Relaxed structures from a DFT study of S at the coincidence interface of Cu(111) with two sheets of graphene

They can include metastable forms and reference structures, such as a clean host or a free molecule. Learned potentials proposed many of the starting structures, and made any amorphous part.

A periodic cell (C52Cu84S), relaxed in r2SCAN+rVV10 with the first 38 atoms held:
137
Lattice="7.5521 4.3602 0 -7.5521 4.3602 0 0 0 22.0995" pbc="T T T"
C -0.976 0.972 15.995
C 1.734 1.643 15.992
C 3.09 1.979 15.993
C -0.589 2.314 15.988
C 0.766 2.649 15.987
C -2.912 2.985 15.992
C -1.557 3.321 15.987
C 3.477 3.32 15.992
C -5.236 3.655 15.992
C 4.833 3.656 15.995
C -3.881 3.991 15.993
C 1.154 3.991 15.98
C 2.509 4.326 15.987
C -6.204 4.662 15.993
C -1.17 4.662 15.98
C 0.186 4.997 15.978
C 5.22 4.997 15.995
C -3.493 5.333 15.992
C -2.138 5.668 15.987
C 2.897 5.668 15.988
C 4.252 6.003 15.995
C 0.573 6.339 15.98
C 1.929 6.674 15.987
C -1.75 7.01 15.988
C -0.395 7.345 15.987
C -0.008 8.686 15.992
Cu -1.072 1.363 19.25
Cu 5.219 3.543 19.25
Cu 3.962 5.725 19.25
Cu 1.446 1.365 19.251
Cu -4.851 3.544 19.251
Cu -2.331 3.541 19.253
Cu 0.188 3.544 19.256
Cu 2.705 3.545 19.253
Cu -3.59 5.722 19.251
Cu -1.074 5.722 19.256
Cu 1.443 5.726 19.256
Cu 0.183 7.905 19.253
Cu -2.332 2.096 1.178
Cu 0.184 2.096 1.177
Cu 2.702 2.097 1.187
Cu -6.11 4.277 1.188
Cu -3.596 4.279 1.187
Cu -1.074 4.276 1.178
Cu 1.449 4.279 1.186
Cu 3.964 4.276 1.187
Cu 6.479 4.271 1.188
Cu -2.333 6.455 1.188
Cu 0.186 6.456 1.188
Cu 2.704 6.458 1.188
Cu -1.076 1.366 3.202
Cu 1.434 1.374 3.209
Cu 5.215 3.544 3.225
Cu -4.858 3.552 3.224
Cu -2.339 3.553 3.201
Cu 0.186 3.554 3.201
Cu 2.706 3.553 3.223
Cu -3.599 5.737 3.223
Cu -1.077 5.725 3.212
Cu 1.447 5.735 3.223
Cu 3.965 5.733 3.212
Cu 0.185 7.903 3.224
Cu 0.171 0.637 5.236
Cu -3.6 2.832 5.236
Cu -1.08 2.824 5.211
Cu 1.439 2.833 5.235
Cu -4.883 5.019 5.245
Cu -2.348 5.002 5.234
Cu 0.187 5.003 5.236
Cu 2.72 5.018 5.25
Cu 5.22 4.996 5.237
Cu 3.954 2.824 5.286
Cu -1.08 7.159 5.253
Cu 1.438 7.184 5.287
Cu -2.331 2.102 7.237
Cu 0.173 2.102 7.237
Cu 6.473 4.223 7.249
Cu -3.658 4.315 7.231
Cu -1.079 4.273 7.235
Cu 1.496 4.314 7.239
Cu 2.664 2.128 7.305
Cu -6.155 4.295 7.304
Cu 3.996 4.294 7.303
Cu -2.345 6.419 7.305
Cu 0.186 6.42 7.307
Cu 2.729 6.488 7.306
Cu -1.08 1.181 9.208
Cu -2.53 3.657 9.171
Cu 0.364 3.652 9.188
Cu 1.421 1.386 9.334
Cu 5.217 3.48 9.332
Cu -4.928 3.591 9.333
Cu 2.766 3.591 9.332
Cu -1.078 5.707 9.334
Cu 3.972 5.743 9.332
Cu -3.661 5.775 9.332
Cu 1.501 5.772 9.335
Cu 0.178 7.842 9.334
S -1.095 2.864 10.501
C 0.928 7.654 12.749
C 1.701 1.616 12.819
C -4.297 2.621 12.812
C 2.089 2.958 12.812
C 3.445 3.293 12.751
C -5.267 3.627 12.761
C 6.157 3.964 12.81
C 3.834 4.635 12.793
C -4.881 4.969 12.765
C -3.523 5.302 12.786
C 1.508 5.304 12.793
C 2.865 5.639 12.786
C -0.815 5.972 12.813
C 0.54 6.311 12.774
C -3.138 6.645 12.752
C -1.783 6.981 12.765
C -0.04 8.66 12.82
C 0.347 1.28 12.92
C -2.946 2.955 12.945
C 1.12 3.963 12.886
C -2.558 4.298 12.912
C -1.201 4.635 12.949
C 5.189 4.971 12.876
C -1.979 1.946 13.021
C -0.229 3.631 13.03
C -0.617 2.282 13.067
Cu 0.182 0.637 21.26
Cu -3.594 2.82 21.259
Cu -1.076 2.818 21.255
Cu 1.443 2.82 21.261
Cu 3.96 2.818 21.262
Cu -4.854 5 21.258
Cu -2.337 4.998 21.261
Cu 0.185 4.998 21.263
Cu 2.703 5 21.26
Cu 5.219 4.997 21.258
Cu -1.076 7.177 21.26
Cu 1.441 7.18 21.264

A slab (C52Cu84S), relaxed in r2SCAN+rVV10 with the first 38 atoms held:
137
Lattice="7.5521 4.3602 0 -7.5521 4.3602 0 0 0 31.86" pbc="T T F"
C -0.976 0.972 9.832
C 1.734 1.643 9.83
C 3.09 1.979 9.83
C -0.589 2.314 9.825
C 0.766 2.649 9.824
C -2.912 2.985 9.829
C -1.557 3.321 9.824
C 3.477 3.32 9.829
C -5.236 3.655 9.83
C 4.833 3.656 9.832
C -3.881 3.991 9.83
C 1.154 3.991 9.818
C 2.509 4.326 9.824
C -6.204 4.662 9.83
C -1.17 4.662 9.818
C 0.186 4.997 9.815
C 5.22 4.997 9.832
C -3.493 5.333 9.83
C -2.138 5.668 9.824
C 2.897 5.668 9.825
C 4.252 6.003 9.832
C 0.573 6.339 9.818
C 1.929 6.674 9.824
C -1.75 7.01 9.825
C -0.395 7.345 9.824
C -0.008 8.686 9.829
Cu -1.072 1.363 13.087
Cu 1.446 1.365 13.088
Cu -4.851 3.544 13.088
Cu -2.331 3.541 13.09
Cu 0.188 3.544 13.093
Cu 2.705 3.545 13.09
Cu 5.219 3.543 13.087
Cu -3.59 5.722 13.088
Cu -1.074 5.722 13.093
Cu 1.443 5.726 13.093
Cu 3.962 5.725 13.087
Cu 0.183 7.905 13.09
C 0.289 1.257 6.466
C 1.644 1.593 6.466
C -2.035 1.928 6.467
C -0.68 2.263 6.466
C -4.359 2.599 6.466
C -3.003 2.934 6.467
C 2.031 2.934 6.466
C 3.387 3.269 6.467
C -5.327 3.605 6.466
C -0.292 3.605 6.465
C 1.063 3.94 6.465
C 6.098 3.94 6.467
C -2.616 4.276 6.466
C -1.26 4.611 6.465
C 3.774 4.611 6.467
C -4.94 4.946 6.467
C 5.13 4.947 6.467
C -3.584 5.282 6.466
C 1.451 5.282 6.465
C 2.806 5.617 6.466
C -0.873 5.953 6.465
C 0.482 6.288 6.465
C -3.197 6.623 6.466
C -1.841 6.959 6.466
C 0.87 7.63 6.466
C -0.099 8.636 6.466
Cu 0.186 0.637 15.126
Cu -3.592 2.816 15.126
Cu -1.074 2.815 15.125
Cu 1.445 2.816 15.127
Cu 3.962 2.817 15.125
Cu -4.849 4.997 15.125
Cu -2.332 4.996 15.127
Cu 0.184 4.996 15.129
Cu 2.702 4.997 15.125
Cu 5.218 4.996 15.124
Cu -1.074 7.177 15.127
Cu 1.443 7.179 15.127
Cu -2.328 2.092 17.176
Cu 0.19 2.093 17.176
Cu 2.708 2.093 17.176
Cu -6.103 4.274 17.177
Cu -3.585 4.272 17.176
Cu -1.069 4.271 17.18
Cu 1.448 4.273 17.177
Cu 3.965 4.273 17.178
Cu 6.483 4.274 17.175
Cu -2.328 6.452 17.177
Cu 0.19 6.452 17.176
Cu 2.707 6.452 17.176
Cu -1.069 1.367 19.233
Cu 1.449 1.367 19.234
Cu -4.844 3.545 19.234
Cu -2.33 3.545 19.235
Cu 0.193 3.544 19.235
Cu 2.706 3.544 19.235
Cu 5.224 3.546 19.23
Cu -3.587 5.725 19.234
Cu -1.069 5.725 19.23
Cu 1.45 5.725 19.234
Cu 3.966 5.729 19.235
Cu 0.191 7.907 19.229
Cu 0.188 0.637 21.286
Cu -3.587 2.819 21.302
Cu -1.069 2.823 21.295
Cu 1.448 2.818 21.302
Cu 3.967 2.818 21.287
Cu -4.85 4.996 21.296
Cu -2.327 5 21.287
Cu 0.188 5 21.286
Cu 2.711 4.996 21.295
Cu 5.225 4.997 21.285
Cu -1.069 7.179 21.283
Cu 1.446 7.178 21.287
Cu -2.323 2.08 23.336
Cu 0.19 2.08 23.337
Cu 2.723 2.098 23.336
Cu -3.573 4.282 23.336
Cu 1.441 4.282 23.336
Cu 6.485 4.262 23.349
Cu 0.182 6.458 23.349
Cu 2.697 6.458 23.337
Cu -6.111 4.268 23.353
Cu -1.067 4.287 23.356
Cu 3.98 4.267 23.356
Cu -2.315 6.459 23.351
Cu -1.066 1.378 25.376
Cu 1.472 1.386 25.367
Cu -2.331 3.521 25.368
Cu 0.199 3.52 25.368
Cu -4.815 3.556 25.367
Cu 2.685 3.555 25.368
Cu 5.16 3.586 25.439
Cu -1.066 5.649 25.44
Cu -3.594 5.721 25.375
Cu 1.462 5.721 25.376
Cu 3.949 5.745 25.368
Cu 0.264 7.948 25.433
S -1.057 7.186 27.025

A slab (C52Cu84S), relaxed in r2SCAN+rVV10 with the first 38 atoms held:
137
Lattice="7.5521 4.3602 0 -7.5521 4.3602 0 0 0 31.86" pbc="T T F"
C -0.976 0.972 9.832
C 1.734 1.643 9.83
C 3.09 1.979 9.83
C -0.589 2.314 9.825
C 0.766 2.649 9.824
C -2.912 2.985 9.829
C -1.557 3.321 9.824
C 3.477 3.32 9.829
C -5.236 3.655 9.83
C 4.833 3.656 9.832
C -3.881 3.991 9.83
C 1.154 3.991 9.818
C 2.509 4.326 9.824
C -6.204 4.662 9.83
C -1.17 4.662 9.818
C 0.186 4.997 9.815
C 5.22 4.997 9.832
C -3.493 5.333 9.83
C -2.138 5.668 9.824
C 2.897 5.668 9.825
C 4.252 6.003 9.832
C 0.573 6.339 9.818
C 1.929 6.674 9.824
C -1.75 7.01 9.825
C -0.395 7.345 9.824
C -0.008 8.686 9.829
Cu -1.072 1.363 13.087
Cu 1.446 1.365 13.088
Cu -4.851 3.544 13.088
Cu -2.331 3.541 13.09
Cu 0.188 3.544 13.093
Cu 2.705 3.545 13.09
Cu 5.219 3.543 13.087
Cu -3.59 5.722 13.088
Cu -1.074 5.722 13.093
Cu 1.443 5.726 13.093
Cu 3.962 5.725 13.087
Cu 0.183 7.905 13.09
C -0.006 0.009 6.464
C 0.382 1.351 6.464
C 1.737 1.686 6.464
C -1.942 2.022 6.465
C -0.587 2.357 6.464
C -4.266 2.692 6.464
C -2.91 3.028 6.465
C 2.124 3.028 6.464
C 3.48 3.363 6.464
C -5.234 3.699 6.464
C -0.199 3.699 6.463
C 1.156 4.034 6.463
C 6.191 4.034 6.465
C -2.523 4.369 6.464
C -1.168 4.705 6.463
C 3.867 4.705 6.464
C -4.847 5.04 6.464
C 5.223 5.04 6.465
C -3.491 5.376 6.464
C 1.543 5.375 6.463
C 2.899 5.711 6.464
C -0.78 6.046 6.463
C 0.575 6.382 6.463
C -3.104 6.717 6.464
C -1.749 7.053 6.464
C 0.963 7.723 6.464
Cu 0.185 0.637 15.125
Cu -3.592 2.817 15.125
Cu -1.073 2.817 15.126
Cu 1.445 2.818 15.127
Cu 3.962 2.816 15.125
Cu -4.851 4.996 15.125
Cu -2.334 4.997 15.127
Cu 0.186 4.997 15.129
Cu 2.703 4.997 15.126
Cu 5.22 4.997 15.123
Cu -1.075 7.177 15.126
Cu 1.443 7.179 15.127
Cu -2.327 2.093 17.178
Cu 0.19 2.094 17.175
Cu 2.709 2.093 17.173
Cu -6.103 4.274 17.18
Cu -3.586 4.272 17.176
Cu -1.069 4.273 17.176
Cu 1.449 4.273 17.18
Cu 3.967 4.274 17.174
Cu 6.483 4.275 17.175
Cu -2.327 6.454 17.18
Cu 0.19 6.455 17.174
Cu 2.708 6.454 17.175
Cu -1.068 1.367 19.236
Cu 1.45 1.369 19.23
Cu -4.843 3.546 19.234
Cu -2.327 3.548 19.236
Cu 0.189 3.546 19.235
Cu 2.709 3.546 19.23
Cu 5.225 3.549 19.234
Cu -3.588 5.727 19.23
Cu -1.066 5.727 19.231
Cu 1.449 5.728 19.23
Cu 3.965 5.726 19.235
Cu 0.189 7.905 19.23
Cu 0.194 0.638 21.286
Cu -3.584 2.819 21.294
Cu -1.07 2.819 21.297
Cu 1.447 2.819 21.29
Cu 3.966 2.821 21.288
Cu -4.843 4.999 21.288
Cu -2.327 5.005 21.287
Cu 0.188 5 21.29
Cu 2.702 4.997 21.287
Cu 5.224 5.003 21.294
Cu -1.069 7.183 21.288
Cu 1.449 7.18 21.288
Cu 0.185 2.085 23.35
Cu 2.712 2.095 23.321
Cu -6.088 4.269 23.337
Cu -3.569 4.273 23.349
Cu -1.079 4.274 23.35
Cu 1.439 4.268 23.336
Cu 3.964 4.287 23.348
Cu 6.491 4.289 23.349
Cu 2.718 6.445 23.348
Cu -2.324 6.47 23.337
Cu 0.193 6.457 23.321
Cu -2.325 2.095 23.367
Cu -1.007 1.34 25.449
Cu 1.476 1.36 25.361
Cu 2.691 3.535 25.36
Cu 5.229 3.539 25.378
Cu -4.85 3.555 25.378
Cu -2.32 3.614 25.448
Cu 0.206 3.556 25.378
Cu 1.43 5.72 25.36
Cu 3.914 5.697 25.444
Cu -3.585 5.755 25.361
Cu -1.061 5.755 25.361
Cu 0.214 7.895 25.361
S -2.328 2.094 27.053

A slab (C52Cu83S), relaxed in r2SCAN+rVV10 with the first 38 atoms held:
136
Lattice="7.5521 4.3602 0 -7.5521 4.3602 0 0 0 31.86" pbc="T T F"
C -0.976 0.972 9.832
C 1.734 1.643 9.83
C 3.09 1.979 9.83
C -0.589 2.314 9.825
C 0.766 2.649 9.824
C -2.912 2.985 9.829
C -1.557 3.321 9.824
C 3.477 3.32 9.829
C -5.236 3.655 9.83
C 4.833 3.656 9.832
C -3.881 3.991 9.83
C 1.154 3.991 9.818
C 2.509 4.326 9.824
C -6.204 4.662 9.83
C -1.17 4.662 9.818
C 0.186 4.997 9.815
C 5.22 4.997 9.832
C -3.493 5.333 9.83
C -2.138 5.668 9.824
C 2.897 5.668 9.825
C 4.252 6.003 9.832
C 0.573 6.339 9.818
C 1.929 6.674 9.824
C -1.75 7.01 9.825
C -0.395 7.345 9.824
C -0.008 8.686 9.829
Cu -1.072 1.363 13.087
Cu 1.446 1.365 13.088
Cu -4.851 3.544 13.088
Cu -2.331 3.541 13.09
Cu 0.188 3.544 13.093
Cu 2.705 3.545 13.09
Cu 5.219 3.543 13.087
Cu -3.59 5.722 13.088
Cu -1.074 5.722 13.093
Cu 1.443 5.726 13.093
Cu 3.962 5.725 13.087
Cu 0.183 7.905 13.09
C 0.33 1.269 6.467
C 1.686 1.604 6.467
C -1.994 1.94 6.467
C -0.638 2.275 6.466
C -4.317 2.611 6.467
C -2.962 2.946 6.467
C 2.073 2.946 6.466
C 3.428 3.281 6.467
C -5.286 3.617 6.467
C -0.251 3.617 6.465
C 1.105 3.952 6.465
C 6.139 3.952 6.467
C -2.575 4.288 6.466
C -1.219 4.623 6.465
C 3.816 4.623 6.467
C -4.898 4.958 6.467
C 5.171 4.958 6.467
C -3.543 5.294 6.467
C 1.492 5.294 6.465
C 2.847 5.629 6.466
C -0.832 5.965 6.465
C 0.524 6.3 6.465
C -3.156 6.635 6.467
C -1.8 6.971 6.466
C 0.911 7.641 6.466
C -0.057 8.648 6.467
Cu 0.186 0.637 15.124
Cu -3.59 2.817 15.125
Cu -1.072 2.817 15.126
Cu 1.445 2.817 15.128
Cu 3.962 2.817 15.126
Cu -4.85 4.997 15.126
Cu -2.333 4.997 15.126
Cu 0.186 4.996 15.13
Cu 2.705 4.998 15.126
Cu 5.221 4.998 15.124
Cu -1.074 7.177 15.127
Cu 1.444 7.177 15.127
Cu -2.328 2.093 17.176
Cu 0.189 2.092 17.176
Cu 2.707 2.092 17.177
Cu -6.105 4.273 17.177
Cu -3.587 4.274 17.177
Cu -1.07 4.273 17.177
Cu 1.451 4.274 17.176
Cu 3.967 4.274 17.176
Cu 6.484 4.272 17.176
Cu -2.328 6.452 17.177
Cu 0.189 6.453 17.178
Cu 2.708 6.453 17.177
Cu -1.068 1.368 19.235
Cu 1.452 1.367 19.236
Cu -4.841 3.547 19.229
Cu -2.326 3.546 19.235
Cu 0.192 3.547 19.227
Cu 2.711 3.547 19.234
Cu 5.227 3.549 19.229
Cu -3.582 5.727 19.236
Cu -1.067 5.729 19.236
Cu 1.451 5.728 19.234
Cu 3.967 5.727 19.235
Cu 0.193 7.91 19.236
Cu 0.191 0.645 21.294
Cu -3.593 2.816 21.292
Cu -1.069 2.819 21.287
Cu 1.452 2.82 21.285
Cu 3.976 2.817 21.291
Cu -4.836 4.997 21.291
Cu -2.322 4.998 21.295
Cu 0.191 5.002 21.285
Cu 2.706 4.999 21.292
Cu 5.218 4.995 21.292
Cu -1.067 7.188 21.291
Cu 1.451 7.189 21.291
Cu -2.332 2.09 23.332
Cu 0.194 2.107 23.335
Cu 2.716 2.09 23.329
Cu -6.099 4.293 23.345
Cu -3.568 4.262 23.347
Cu -1.054 4.269 23.335
Cu 1.443 4.27 23.328
Cu 3.954 4.264 23.346
Cu 6.483 4.294 23.347
Cu -2.308 6.447 23.345
Cu 2.694 6.447 23.346
Cu 0.193 6.462 23.329
Cu -1.067 1.367 25.398
Cu 1.455 1.366 25.39
Cu -4.841 3.546 25.382
Cu -2.326 3.547 25.398
Cu 2.709 3.547 25.39
Cu 5.226 3.55 25.382
Cu -3.585 5.729 25.36
Cu -1.066 5.732 25.391
Cu 1.45 5.728 25.39
Cu 3.968 5.727 25.362
Cu 0.193 7.907 25.36
S 0.166 3.534 25.684

A slab (C52Cu84S), relaxed in r2SCAN+rVV10 with the first 38 atoms held:
137
Lattice="7.5521 4.3602 0 -7.5521 4.3602 0 0 0 31.86" pbc="T T F"
C -0.976 0.972 9.832
C 1.734 1.643 9.83
C 3.09 1.979 9.83
C -0.589 2.314 9.825
C 0.766 2.649 9.824
C -2.912 2.985 9.829
C -1.557 3.321 9.824
C 3.477 3.32 9.829
C -5.236 3.655 9.83
C 4.833 3.656 9.832
C -3.881 3.991 9.83
C 1.154 3.991 9.818
C 2.509 4.326 9.824
C -6.204 4.662 9.83
C -1.17 4.662 9.818
C 0.186 4.997 9.815
C 5.22 4.997 9.832
C -3.493 5.333 9.83
C -2.138 5.668 9.824
C 2.897 5.668 9.825
C 4.252 6.003 9.832
C 0.573 6.339 9.818
C 1.929 6.674 9.824
C -1.75 7.01 9.825
C -0.395 7.345 9.824
C -0.008 8.686 9.829
Cu -1.072 1.363 13.087
Cu 1.446 1.365 13.088
Cu -4.851 3.544 13.088
Cu -2.331 3.541 13.09
Cu 0.188 3.544 13.093
Cu 2.705 3.545 13.09
Cu 5.219 3.543 13.087
Cu -3.59 5.722 13.088
Cu -1.074 5.722 13.093
Cu 1.443 5.726 13.093
Cu 3.962 5.725 13.087
Cu 0.183 7.905 13.09
S -0.157 6.133 4.269
C -0.862 5.957 6.038
C 0.56 6.31 6.039
C -1.227 4.6 6.346
C 0.925 7.666 6.348
C -0.256 3.618 6.445
C 1.512 5.281 6.358
C -1.814 6.987 6.357
C -0.045 8.649 6.446
C 0.336 1.27 6.539
C 1.69 1.61 6.546
C -1.991 1.937 6.546
C -0.637 2.276 6.539
C -4.314 2.611 6.469
C -2.963 2.94 6.516
C 2.076 2.953 6.547
C 3.431 3.285 6.55
C -5.284 3.622 6.455
C 6.139 3.947 6.453
C 1.112 3.96 6.452
C -2.569 4.284 6.455
C -4.89 4.967 6.517
C 5.174 4.954 6.548
C -3.54 5.296 6.468
C 2.847 5.627 6.479
C -3.149 6.641 6.479
C 3.82 4.622 6.55
Cu 0.185 0.638 15.125
Cu -3.592 2.817 15.125
Cu -1.074 2.816 15.126
Cu 1.445 2.817 15.127
Cu 3.962 2.816 15.125
Cu -4.85 4.997 15.125
Cu -2.333 4.996 15.127
Cu 0.185 4.997 15.129
Cu 2.703 4.997 15.126
Cu 5.22 4.997 15.124
Cu -1.074 7.177 15.126
Cu 1.443 7.178 15.127
Cu -2.328 2.093 17.176
Cu 0.19 2.093 17.177
Cu 2.708 2.093 17.177
Cu -6.104 4.274 17.177
Cu -3.586 4.273 17.177
Cu -1.069 4.273 17.177
Cu 1.449 4.273 17.177
Cu 3.966 4.273 17.176
Cu 6.483 4.274 17.176
Cu -2.327 6.453 17.177
Cu 0.19 6.454 17.177
Cu 2.707 6.453 17.177
Cu -1.07 1.366 19.233
Cu 1.448 1.366 19.233
Cu -4.846 3.546 19.233
Cu -2.328 3.546 19.233
Cu 0.189 3.546 19.234
Cu 2.707 3.546 19.233
Cu 5.224 3.546 19.233
Cu -3.587 5.726 19.233
Cu -1.069 5.726 19.234
Cu 1.448 5.726 19.234
Cu 3.965 5.726 19.233
Cu 0.189 7.907 19.233
Cu 0.189 0.639 21.291
Cu -3.587 2.819 21.291
Cu -1.07 2.82 21.291
Cu 1.448 2.819 21.291
Cu 3.965 2.82 21.291
Cu -4.846 5 21.291
Cu -2.328 5 21.291
Cu 0.189 5 21.291
Cu 2.707 5 21.291
Cu 5.224 5 21.29
Cu -1.069 7.18 21.291
Cu 1.448 7.18 21.291
Cu -2.323 2.096 23.342
Cu 0.194 2.096 23.342
Cu 2.712 2.096 23.342
Cu -6.099 4.276 23.342
Cu -3.582 4.276 23.342
Cu -1.065 4.276 23.342
Cu 1.453 4.276 23.342
Cu 3.97 4.276 23.342
Cu 6.487 4.276 23.342
Cu -2.323 6.456 23.342
Cu 0.194 6.456 23.342
Cu 2.711 6.456 23.342
Cu -1.066 1.368 25.38
Cu 1.452 1.368 25.38
Cu -4.842 3.549 25.38
Cu -2.324 3.549 25.38
Cu 0.193 3.548 25.38
Cu 2.711 3.549 25.38
Cu 5.228 3.548 25.38
Cu -3.583 5.729 25.38
Cu -1.066 5.729 25.38
Cu 1.452 5.729 25.38
Cu 3.969 5.729 25.38
Cu 0.193 7.909 25.38

A slab (C52Cu84S), relaxed in r2SCAN+rVV10 with the first 38 atoms held:
137
Lattice="7.5521 4.3602 0 -7.5521 4.3602 0 0 0 31.86" pbc="T T F"
C -0.976 0.972 9.832
C 1.734 1.643 9.83
C 3.09 1.979 9.83
C -0.589 2.314 9.825
C 0.766 2.649 9.824
C -2.912 2.985 9.829
C -1.557 3.321 9.824
C 3.477 3.32 9.829
C -5.236 3.655 9.83
C 4.833 3.656 9.832
C -3.881 3.991 9.83
C 1.154 3.991 9.818
C 2.509 4.326 9.824
C -6.204 4.662 9.83
C -1.17 4.662 9.818
C 0.186 4.997 9.815
C 5.22 4.997 9.832
C -3.493 5.333 9.83
C -2.138 5.668 9.824
C 2.897 5.668 9.825
C 4.252 6.003 9.832
C 0.573 6.339 9.818
C 1.929 6.674 9.824
C -1.75 7.01 9.825
C -0.395 7.345 9.824
C -0.008 8.686 9.829
Cu -1.072 1.363 13.087
Cu 1.446 1.365 13.088
Cu -4.851 3.544 13.088
Cu -2.331 3.541 13.09
Cu 0.188 3.544 13.093
Cu 2.705 3.545 13.09
Cu 5.219 3.543 13.087
Cu -3.59 5.722 13.088
Cu -1.074 5.722 13.093
Cu 1.443 5.726 13.093
Cu 3.962 5.725 13.087
Cu 0.183 7.905 13.09
S -2.537 1.803 4.266
C -1.833 1.978 6.036
C 4.298 5.986 6.038
C -1.468 3.336 6.344
C 3.932 4.629 6.346
C -0.881 0.948 6.356
C -4.207 2.655 6.356
C 4.902 3.647 6.444
C -2.438 4.317 6.443
C 0.454 1.295 6.477
C 3.168 1.965 6.544
C 0.845 2.64 6.465
C 2.196 2.968 6.514
C -0.125 3.651 6.451
C -3.807 3.975 6.45
C 6.271 3.989 6.451
C 2.59 4.313 6.452
C -6.125 4.65 6.548
C -4.771 4.982 6.545
C 0.269 4.996 6.512
C 1.619 5.324 6.465
C -2.058 5.659 6.536
C -0.704 5.999 6.542
C -3.03 6.665 6.537
C 2.01 6.669 6.476
C -0.317 7.341 6.545
C 1.038 7.674 6.547
Cu 0.185 0.638 15.125
Cu -3.592 2.817 15.125
Cu -1.074 2.816 15.126
Cu 1.445 2.817 15.127
Cu 3.962 2.816 15.125
Cu -4.85 4.997 15.125
Cu -2.333 4.996 15.127
Cu 0.185 4.997 15.129
Cu 2.703 4.997 15.126
Cu 5.22 4.997 15.124
Cu -1.074 7.177 15.126
Cu 1.443 7.178 15.127
Cu -2.328 2.093 17.176
Cu 0.19 2.093 17.177
Cu 2.708 2.093 17.177
Cu -6.104 4.274 17.177
Cu -3.587 4.273 17.177
Cu -1.069 4.273 17.177
Cu 1.449 4.273 17.177
Cu 3.966 4.273 17.176
Cu 6.483 4.274 17.176
Cu -2.327 6.453 17.177
Cu 0.19 6.454 17.177
Cu 2.707 6.453 17.177
Cu -1.07 1.366 19.233
Cu 1.448 1.366 19.233
Cu -4.846 3.546 19.233
Cu -2.328 3.546 19.233
Cu 0.189 3.546 19.234
Cu 2.707 3.546 19.233
Cu 5.224 3.546 19.233
Cu -3.587 5.726 19.233
Cu -1.07 5.726 19.234
Cu 1.448 5.726 19.234
Cu 3.965 5.726 19.233
Cu 0.189 7.906 19.233
Cu 0.189 0.639 21.291
Cu -3.587 2.819 21.291
Cu -1.07 2.819 21.291
Cu 1.448 2.819 21.291
Cu 3.965 2.819 21.291
Cu -4.846 4.999 21.291
Cu -2.328 4.999 21.291
Cu 0.189 4.999 21.291
Cu 2.706 4.999 21.291
Cu 5.224 4.999 21.29
Cu -1.07 7.179 21.291
Cu 1.448 7.179 21.291
Cu -2.323 2.095 23.342
Cu 0.194 2.095 23.342
Cu 2.711 2.095 23.342
Cu -6.1 4.275 23.342
Cu -3.582 4.275 23.342
Cu -1.065 4.275 23.342
Cu 1.453 4.275 23.342
Cu 3.97 4.275 23.342
Cu 6.487 4.276 23.342
Cu -2.323 6.456 23.342
Cu 0.194 6.455 23.342
Cu 2.711 6.455 23.342
Cu -1.066 1.368 25.38
Cu 1.452 1.368 25.38
Cu -4.842 3.548 25.38
Cu -2.324 3.548 25.38
Cu 0.193 3.548 25.38
Cu 2.71 3.548 25.38
Cu 5.228 3.548 25.38
Cu -3.583 5.728 25.38
Cu -1.066 5.728 25.381
Cu 1.452 5.728 25.381
Cu 3.969 5.728 25.38
Cu 0.193 7.908 25.38
